Relaxed structures: P-4m2 AlInAs2(100) [zincblende (110)] on I4/mmm Na2HgO2(110)

4 cells of AlInAs2(100) on 3 of Na2HgO2(110), with [011] along [1-1-1]; the film is strained by −1.2% and −2.0% in the plane and +1.3% along its normal. The learned potential PET-MAD placed the film on the substrate, for up to three pairs of terminations. DFT then relaxed up to 6 Å on each side of the interface, with the rest of the substrate held and the rest of the film rigid, and the same atoms of each slab alone.

The strained slab of P-4m2 AlInAs2(100) [zincblende (110)] alone (24 Al, 48 As and 24 In atoms), relaxed in r2SCAN+rVV10:
96
Lattice="2.3681 6.656 0 -11.8405 6.656 0 0 0 38.4" pbc="T T F"
As -1.964 2.53 7.407
As -4.332 5.858 7.408
As -6.7 9.186 7.407
As -9.068 12.514 7.408
Al 0.104 1.493 8.186
Al -2.264 4.821 8.186
Al -4.633 8.149 8.186
Al -7 11.476 8.186
In -3.083 1.755 9.684
In -5.451 5.083 9.684
In 1.654 5.083 9.684
In -7.819 8.411 9.684
As -7.949 5.814 9.886
As -0.845 5.814 9.886
As -10.317 9.142 9.886
As -3.213 9.142 9.886
As -1.869 2.599 11.881
As -4.237 5.927 11.881
As -6.605 9.255 11.881
As -8.973 12.583 11.881
Al 0.425 1.722 11.954
Al -1.943 5.05 11.954
Al -4.311 8.378 11.954
Al -6.679 11.706 11.954
In -5.483 5.063 14.017
In 1.622 5.063 14.017
As -7.973 5.803 14.018
As -0.869 5.803 14.018
In -7.851 8.391 14.017
In -0.747 8.391 14.017
As -10.341 9.131 14.018
As -3.237 9.131 14.018
Al 0.44 1.727 16.115
As -1.839 2.613 16.113
Al -1.928 5.055 16.115
As -4.207 5.941 16.113
Al -4.296 8.383 16.115
As -6.575 9.269 16.113
Al -6.664 11.711 16.115
As -8.943 12.597 16.113
In -5.483 5.063 18.21
In 1.622 5.063 18.21
As -7.973 5.803 18.21
As -0.869 5.803 18.21
In -7.851 8.391 18.21
In -0.747 8.391 18.21
As -10.341 9.131 18.21
As -3.237 9.131 18.21
Al 0.44 1.727 20.308
As -1.839 2.613 20.306
Al -1.928 5.055 20.308
As -4.207 5.941 20.306
Al -4.296 8.383 20.308
As -6.575 9.269 20.306
Al -6.664 11.711 20.308
As -8.943 12.597 20.306
In -5.483 5.063 22.402
In 1.622 5.063 22.402
As -7.973 5.803 22.403
As -0.869 5.803 22.403
In -7.851 8.391 22.402
In -0.747 8.391 22.402
As -10.341 9.131 22.403
As -3.237 9.131 22.403
Al 0.44 1.727 24.5
As -1.839 2.613 24.498
Al -1.928 5.055 24.5
As -4.207 5.941 24.498
Al -4.296 8.383 24.5
As -6.575 9.269 24.498
Al -6.664 11.711 24.5
As -8.943 12.597 24.498
In -5.493 5.049 26.567
In 1.611 5.049 26.567
As -7.993 5.779 26.61
As -0.888 5.779 26.61
In -7.861 8.377 26.567
In -0.757 8.377 26.567
As -10.361 9.107 26.61
As -3.257 9.107 26.61
As -1.837 2.603 28.678
As -4.205 5.931 28.678
As -6.574 9.259 28.678
As -8.942 12.587 28.678
Al 0.448 1.718 28.76
Al -1.921 5.046 28.76
Al -4.289 8.374 28.76
Al -6.657 11.703 28.76
In -5.839 4.803 30.318
In 1.265 4.803 30.318
In -8.207 8.131 30.318
In -1.103 8.131 30.318
As -8.16 5.656 30.978
As -1.056 5.656 30.978
As -10.529 8.984 30.978
As -3.424 8.984 30.978

The interface (24 Al, 48 As, 24 Hg, 24 In, 48 Na and 48 O atoms), relaxed in r2SCAN+rVV10:
216
Lattice="2.3681 6.656 0 -11.8405 6.656 0 0 0 57.6" pbc="T T F"
O -2.369 1.974 7.349
Hg -9.465 6.654 7.288
Hg -4.729 6.654 7.288
Hg 0.007 6.654 7.288
O -9.473 8.63 7.349
O -4.737 8.63 7.349
Na 0 2.398 7.402
Na -7.102 4.255 7.406
Na -2.365 4.255 7.406
O -4.735 4.679 7.352
O 0.002 4.679 7.352
Na -7.104 9.054 7.402
Na -2.368 9.054 7.402
Na -9.47 10.911 7.406
O -7.103 11.335 7.352
O -0.001 1.984 9.756
Na -2.369 2.349 9.757
Na -4.735 4.306 9.756
Na 0.001 4.306 9.756
O -7.104 4.67 9.761
O -2.367 4.67 9.761
Hg -11.837 6.655 9.754
Hg -7.101 6.655 9.754
Hg -2.365 6.655 9.754
O -7.106 8.64 9.756
O -2.369 8.64 9.756
Na -9.473 9.005 9.757
Na -4.737 9.005 9.757
Na -7.103 10.962 9.756
O -9.472 11.326 9.761
O -2.368 1.995 12.132
Na 0 2.365 12.132
Na -7.104 4.291 12.132
Na -2.368 4.291 12.132
O -4.736 4.661 12.132
O 0 4.661 12.132
Hg -9.472 6.656 12.132
Hg -4.736 6.656 12.132
Hg 0 6.656 12.132
O -9.472 8.651 12.132
O -4.736 8.651 12.132
Na -7.104 9.021 12.132
Na -2.368 9.021 12.132
Na -9.472 10.947 12.132
O -7.104 11.317 12.132
Hg 0 0 14.5
O 0 1.995 14.5
Na -2.368 2.365 14.5
Na -4.736 4.291 14.5
Na 0 4.291 14.5
O -7.104 4.661 14.5
O -2.368 4.661 14.5
Hg -7.104 6.656 14.5
Hg -2.368 6.656 14.5
O -7.104 8.651 14.5
O -2.368 8.651 14.5
Na -9.472 9.021 14.5
Na -4.736 9.021 14.5
Na -7.104 10.947 14.5
O -9.472 11.317 14.5
O -2.368 1.995 16.869
Na 0 2.365 16.869
Na -7.104 4.291 16.869
Na -2.368 4.291 16.869
O -4.736 4.661 16.869
O 0 4.661 16.869
Hg -9.472 6.656 16.869
Hg -4.736 6.656 16.869
Hg 0 6.656 16.869
O -9.472 8.651 16.869
O -4.736 8.651 16.869
Na -7.104 9.021 16.869
Na -2.368 9.021 16.869
Na -9.472 10.947 16.869
O -7.104 11.317 16.869
Hg 0 0 19.237
O 0 1.995 19.237
Na -2.368 2.365 19.237
Na -4.736 4.291 19.237
Na 0 4.291 19.237
O -7.104 4.661 19.237
O -2.368 4.661 19.237
Hg -7.104 6.656 19.237
Hg -2.368 6.656 19.237
O -7.104 8.651 19.237
O -2.368 8.651 19.237
Na -9.472 9.021 19.237
Na -4.736 9.021 19.237
Na -7.104 10.947 19.237
O -9.472 11.317 19.237
O -2.358 1.961 21.52
O -4.726 4.678 21.511
Na 0.004 2.341 21.61
Na -7.107 4.309 21.579
Na -2.368 4.297 21.581
Hg 0.053 6.649 21.648
Hg -4.783 6.652 21.629
Na -2.385 8.986 21.556
Na -7.09 9.05 21.584
Na -9.469 10.964 21.554
O 0.103 4.667 21.749
O -4.841 8.638 21.711
Hg -9.464 6.667 21.795
O -9.358 8.653 21.77
O -7.21 11.346 21.779
Na -4.717 4.189 23.838
O -6.977 4.737 23.772
O -2.309 8.557 23.805
O -0.089 2.007 23.852
Na -2.416 2.35 23.856
O -2.492 4.609 23.883
Hg -2.405 6.585 23.94
Na -0.216 4.256 24.119
Na -4.609 9.058 24.133
Na -9.532 9.157 24.095
Hg -6.967 6.658 24.223
Hg -11.767 6.791 24.421
Na -6.921 10.992 24.397
O -7.011 8.6 24.858
O -9.277 11.491 24.909
As -0.591 5.549 26.802
As -3.04 8.836 26.849
As -7.814 5.576 26.937
As -10.151 8.729 26.872
In -7.618 8.203 26.971
In -9.971 11.306 26.971
In -0.682 8.018 27.437
In -5.495 4.661 27.471
Al -1.513 4.908 28.988
Al -10.986 8.148 29.046
As -6.24 9.119 29.003
As -8.641 12.361 28.992
As -1.421 2.465 29.071
Al -8.704 4.917 29.099
As -3.818 5.789 29.057
Al -3.96 8.246 29.051
As -0.519 5.612 31.143
In -7.488 8.219 31.122
In -9.865 11.52 31.132
In -2.752 1.553 31.157
In -5.118 4.877 31.161
As -7.609 5.622 31.179
As -9.99 8.921 31.162
As -2.883 8.937 31.159
As -1.488 2.428 33.246
Al -1.577 4.87 33.248
As -3.856 5.756 33.246
Al -11.049 8.198 33.248
Al -3.945 8.198 33.248
As -6.224 9.084 33.246
Al -6.313 11.526 33.248
As -8.592 12.412 33.246
In -5.132 4.878 35.343
As -7.622 5.618 35.344
As -0.518 5.618 35.344
In -7.5 8.206 35.343
In -0.396 8.206 35.343
As -9.99 8.946 35.344
As -2.886 8.946 35.344
In -9.868 11.534 35.343
As -1.488 2.428 37.439
Al -1.577 4.87 37.441
As -3.856 5.756 37.439
Al -11.049 8.198 37.441
Al -3.945 8.198 37.441
As -6.224 9.084 37.439
Al -6.313 11.526 37.441
As -8.592 12.412 37.439
In -5.132 4.878 39.536
As -7.622 5.618 39.537
As -0.518 5.618 39.537
In -7.5 8.206 39.536
In -0.396 8.206 39.536
As -9.99 8.946 39.537
As -2.886 8.946 39.537
In -9.868 11.534 39.536
As -1.488 2.428 41.632
Al -1.577 4.87 41.634
As -3.856 5.756 41.632
Al -11.049 8.198 41.634
Al -3.945 8.198 41.634
As -6.224 9.084 41.632
Al -6.313 11.526 41.634
As -8.592 12.412 41.632
In -5.132 4.878 43.729
As -7.622 5.618 43.729
As -0.518 5.618 43.729
In -7.5 8.206 43.729
In -0.396 8.206 43.729
As -9.99 8.946 43.729
As -2.886 8.946 43.729
In -9.868 11.534 43.729
Al -1.594 4.861 45.794
Al -11.067 8.189 45.794
Al -3.962 8.189 45.794
Al -6.331 11.517 45.794
As -1.514 2.415 45.856
As -3.882 5.743 45.856
As -6.251 9.071 45.856
As -8.619 12.399 45.856
As -7.598 5.621 47.857
As -0.494 5.621 47.857
As -9.966 8.949 47.857
As -2.862 8.949 47.857
In -2.727 1.562 48.053
In -5.096 4.89 48.053
In -7.464 8.218 48.053
In -9.832 11.546 48.053
Al 0.459 1.313 49.563
Al -1.909 4.641 49.563
Al -4.277 7.969 49.563
Al -6.645 11.297 49.563
As -1.608 2.348 50.324
As -3.976 5.676 50.324
As -6.345 9.004 50.324
As -8.713 12.332 50.324

The strained slab of P-4m2 AlInAs2(100) [zincblende (110)] alone (24 Al, 48 As and 24 In atoms), relaxed in r2SCAN+rVV10:
96
Lattice="2.3681 6.656 0 -11.8405 6.656 0 0 0 38.4" pbc="T T F"
As -7.81 5.464 7.422
As -0.705 5.463 7.422
As -10.178 8.791 7.422
As -3.074 8.791 7.422
In -5.489 4.61 8.082
In 1.616 4.61 8.082
In -7.856 7.938 8.081
In -0.752 7.938 8.082
Al -1.57 4.854 9.641
Al -11.042 8.182 9.641
Al -3.938 8.182 9.641
Al -6.306 11.51 9.641
As -1.486 2.41 9.721
As -3.854 5.739 9.721
As -6.223 9.066 9.721
As -8.591 12.395 9.721
In -5.143 4.856 11.832
As -7.642 5.587 11.791
As -0.538 5.587 11.791
In -7.511 8.184 11.832
In -0.406 8.184 11.832
As -10.01 8.915 11.791
As -2.906 8.915 11.791
In -9.879 11.512 11.832
As -1.488 2.421 13.9
Al -1.576 4.863 13.902
As -3.856 5.749 13.9
Al -11.049 8.191 13.902
Al -3.944 8.191 13.902
As -6.224 9.077 13.9
Al -6.312 11.519 13.902
As -8.592 12.405 13.9
In -5.131 4.871 15.996
As -7.622 5.61 15.997
As -0.517 5.61 15.997
In -7.5 8.199 15.996
In -0.395 8.199 15.996
As -9.99 8.938 15.997
As -2.886 8.938 15.997
In -9.868 11.527 15.996
As -1.488 2.421 18.093
Al -1.576 4.863 18.094
As -3.856 5.749 18.093
Al -11.049 8.191 18.094
Al -3.944 8.191 18.094
As -6.224 9.077 18.093
Al -6.312 11.519 18.094
As -8.592 12.405 18.093
In -5.131 4.871 20.189
As -7.622 5.61 20.19
As -0.517 5.61 20.19
In -7.5 8.199 20.189
In -0.395 8.199 20.189
As -9.99 8.938 20.19
As -2.886 8.938 20.19
In -9.868 11.527 20.189
As -1.488 2.421 22.285
Al -1.576 4.863 22.287
As -3.856 5.749 22.285
Al -11.049 8.191 22.287
Al -3.944 8.191 22.287
As -6.224 9.077 22.285
Al -6.312 11.519 22.287
As -8.592 12.405 22.285
In -5.131 4.871 24.382
As -7.622 5.61 24.383
As -0.517 5.61 24.383
In -7.5 8.199 24.382
In -0.395 8.199 24.382
As -9.99 8.938 24.383
As -2.886 8.938 24.383
In -9.868 11.527 24.382
Al -1.594 4.854 26.448
Al -11.066 8.182 26.448
Al -3.962 8.182 26.448
Al -6.33 11.51 26.448
As -1.514 2.407 26.509
As -3.882 5.735 26.509
As -6.25 9.063 26.509
As -8.618 12.391 26.509
As -7.598 5.614 28.51
As -0.494 5.614 28.51
As -9.966 8.942 28.51
As -2.862 8.942 28.51
In -2.727 1.555 28.706
In -5.095 4.883 28.706
In -7.463 8.211 28.706
In -9.831 11.539 28.706
Al 0.46 1.306 30.216
Al -1.909 4.633 30.216
Al -4.277 7.962 30.216
Al -6.645 11.29 30.216
As -1.608 2.34 30.978
As -3.976 5.668 30.978
As -6.344 8.996 30.978
As -8.712 12.324 30.978
